Relaxed surfaces of LaS3Cu3 (R-3)

Miller indices refer to the conventional cell with roughly a = 6.8 Å, c = 19.3 Å. A slab's termination, or an adsorbate's site, needn't be the most stable one. Unless it was free, the lattice is the bulk crystal's, which may come from another functional.

A (2-1-13) slab (24 Cu, 8 La and 24 S atoms), relaxed in r2SCAN+rVV10:
56
Lattice="7.6936 0 0 2.9328 11.2597 0 0 0 26.4824" pbc="T T F"
S 2.37 5.397 8.446
S 3.349 9.138 8.402
S 1.378 1.644 8.482
Cu 9.462 7.542 8.549
Cu 7.519 0.038 8.606
Cu 8.566 3.79 8.646
La 4.802 6.665 8.684
La 5.793 10.597 8.707
S 7.297 8.125 8.826
S 6.361 4.344 8.945
S 5.368 0.611 8.953
Cu 7.831 5.985 9.699
Cu 8.731 9.718 9.718
Cu 6.925 2.216 9.759
Cu 3.646 9.066 10.734
Cu 1.671 1.524 10.802
Cu 2.674 5.362 10.764
S 3.252 3.159 11.535
S 4.295 6.925 11.462
S 5.248 10.628 11.497
La 5.799 4.499 11.748
La 4.82 0.768 11.768
S 8.339 5.869 11.946
S 9.334 9.57 11.924
S 7.358 2.09 12.034
Cu 1.233 3.726 12.633
Cu 3.2 11.162 12.614
Cu 2.283 7.405 12.653
Cu 3.583 3.091 13.83
Cu 4.632 6.77 13.849
Cu 5.598 10.594 13.869
S 6.201 8.406 14.449
S 5.22 4.627 14.536
S 4.226 0.926 14.558
La 7.76 5.997 14.734
La 8.739 9.728 14.715
S 2.614 7.337 14.948
S 1.57 3.571 15.021
S 3.55 11.128 14.985
Cu 2.22 1.43 15.749
Cu 3.192 5.134 15.719
Cu 4.195 8.972 15.68
Cu 6.635 8.28 16.723
Cu 4.829 0.778 16.764
Cu 5.728 4.511 16.784
S 7.198 6.151 17.537
S 8.191 9.885 17.53
S 6.263 2.37 17.656
La 1.064 3.831 17.798
Cu 4.993 6.706 17.836
La 3.005 11.159 17.775
Cu 4.097 2.954 17.934
Cu 6.04 10.458 17.877
S 3.496 5.099 18.037
S 4.488 8.852 18
S 2.517 1.358 18.08

A (0001) slab (12 Cu, 4 La and 12 S atoms), relaxed in r2SCAN+rVV10:
28
Lattice="6.7177 0 0 -3.3588 5.8177 0 0 0 27.2502" pbc="T T F"
Cu 4.459 0.033 8.162
Cu 1.158 1.939 8.162
Cu 4.459 3.845 8.162
S -1.101 1.939 8.408
S 2.23 3.895 8.408
S -1.129 5.801 8.408
La 0 0 10.3
La 0 3.878 10.302
S 4.464 0.029 12.081
S 1.152 1.938 12.081
S 4.461 3.851 12.081
Cu -1.068 1.939 12.786
Cu 2.213 3.924 12.786
Cu -1.146 5.773 12.786
Cu 4.426 0 14.465
Cu 1.146 1.984 14.465
Cu -2.213 3.833 14.465
S 2.207 0.002 15.169
S 5.613 1.911 15.169
S 2.257 3.906 15.169
La 0 3.878 16.948
La 3.359 1.939 16.95
S 4.459 0 18.842
S 1.129 1.956 18.842
S -2.23 3.862 18.842
Cu 2.201 0 19.088
Cu -1.1 1.906 19.088
Cu 2.259 3.912 19.088

A (10-11) slab (12 Cu, 4 La and 12 S atoms), relaxed in r2SCAN+rVV10:
28
Lattice="6.7177 0 0 -3.3588 6.9217 0 0 0 25.8163" pbc="T T F"
S 5.613 0.844 7.796
Cu 0.947 0.23 8.496
S -2.262 4.86 8.664
La -0.058 3.087 9.042
Cu 2.358 5.801 8.951
S 2.311 1.527 9.624
Cu 4.523 0.886 9.893
Cu -1.14 6.027 10.379
S 1.021 5.345 10.646
La 3.349 3.729 11.066
S 5.649 2.062 11.531
Cu 1.156 1.361 11.644
Cu 2.228 6.676 12.186
S -2.249 6.034 12.417
S 2.249 2.518 13.4
Cu 4.49 1.876 13.63
Cu 2.203 0.269 14.173
S 1.069 6.49 14.285
La 3.369 4.823 14.751
S -1.021 3.207 15.171
Cu 1.14 2.524 15.437
Cu 5.553 0.744 15.924
S 1.048 0.103 16.192
La 0.058 5.465 16.774
Cu 4.359 2.751 16.866
S 2.262 3.692 17.152
Cu 2.412 1.4 17.32
S 4.463 0.786 18.02

A (2-1-16) slab (30 Cu, 10 La and 30 S atoms), relaxed in r2SCAN+rVV10:
70
Lattice="10.2137 0 0 -4.4183 10.7639 0 0 0 26.0669" pbc="T T F"
S 1.698 0.697 7.736
S -1.155 7.973 7.828
S 0.361 4.271 7.865
La 9.307 1.818 8.203
La 6.421 8.82 8.158
Cu 0.411 6.455 8.337
Cu 1.996 2.799 8.434
Cu -1.037 10.162 8.414
S 5.249 6.345 8.641
S 3.767 9.927 8.561
S 6.74 2.772 8.679
Cu 6.542 0.593 9.079
Cu 5.125 4.201 9.107
Cu 3.58 7.751 9.073
S 3.271 3.384 10.192
S 1.746 7.007 10.167
S 0.279 10.644 10.177
Cu 5.239 2.158 10.624
Cu 3.667 5.669 10.55
Cu 2.124 9.268 10.568
La 0.575 4.42 10.709
Cu 6.179 6.781 10.74
La -0.93 8 10.681
Cu 4.714 10.32 10.675
Cu 7.711 3.108 10.787
S -3.547 9.062 11.017
S -0.569 1.823 11.075
S -2.086 5.425 11.172
S 3.276 9.718 12.502
S 4.717 6.139 12.553
S 6.22 2.552 12.663
Cu 8.142 1.225 12.836
Cu 5.241 8.422 12.825
Cu 6.624 4.842 12.902
La 3.54 3.548 13.032
La 0.591 10.725 13.035
Cu 0.407 2.284 13.23
Cu -1.11 5.851 13.242
Cu -2.493 9.431 13.165
S 2.329 0.957 13.403
S -0.586 8.134 13.514
S 0.855 4.555 13.565
S 6.217 8.848 14.895
S 9.118 1.687 14.992
S 7.678 5.211 15.049
Cu 0.838 0.401 15.28
Cu -2.049 7.492 15.327
Cu 3.31 1.351 15.442
Cu -0.583 3.953 15.392
La 5.061 6.273 15.386
La 3.556 9.853 15.357
Cu 2.007 5.005 15.499
Cu 0.464 8.604 15.517
S 5.279 0.125 15.875
S 3.852 3.629 15.89
S 2.384 7.266 15.9
Cu 2.007 2.917 16.987
Cu 0.551 6.522 16.994
Cu -0.995 10.072 16.96
S 1.809 0.737 17.388
S -1.118 7.928 17.426
S 0.364 4.346 17.506
Cu 6.553 0.71 17.633
Cu 5.167 4.111 17.653
Cu 3.72 7.818 17.73
La 9.456 1.691 17.864
La 7.923 5.454 17.909
S 5.286 6.301 18.239
S 3.77 10.002 18.202
S 6.851 2.813 18.331
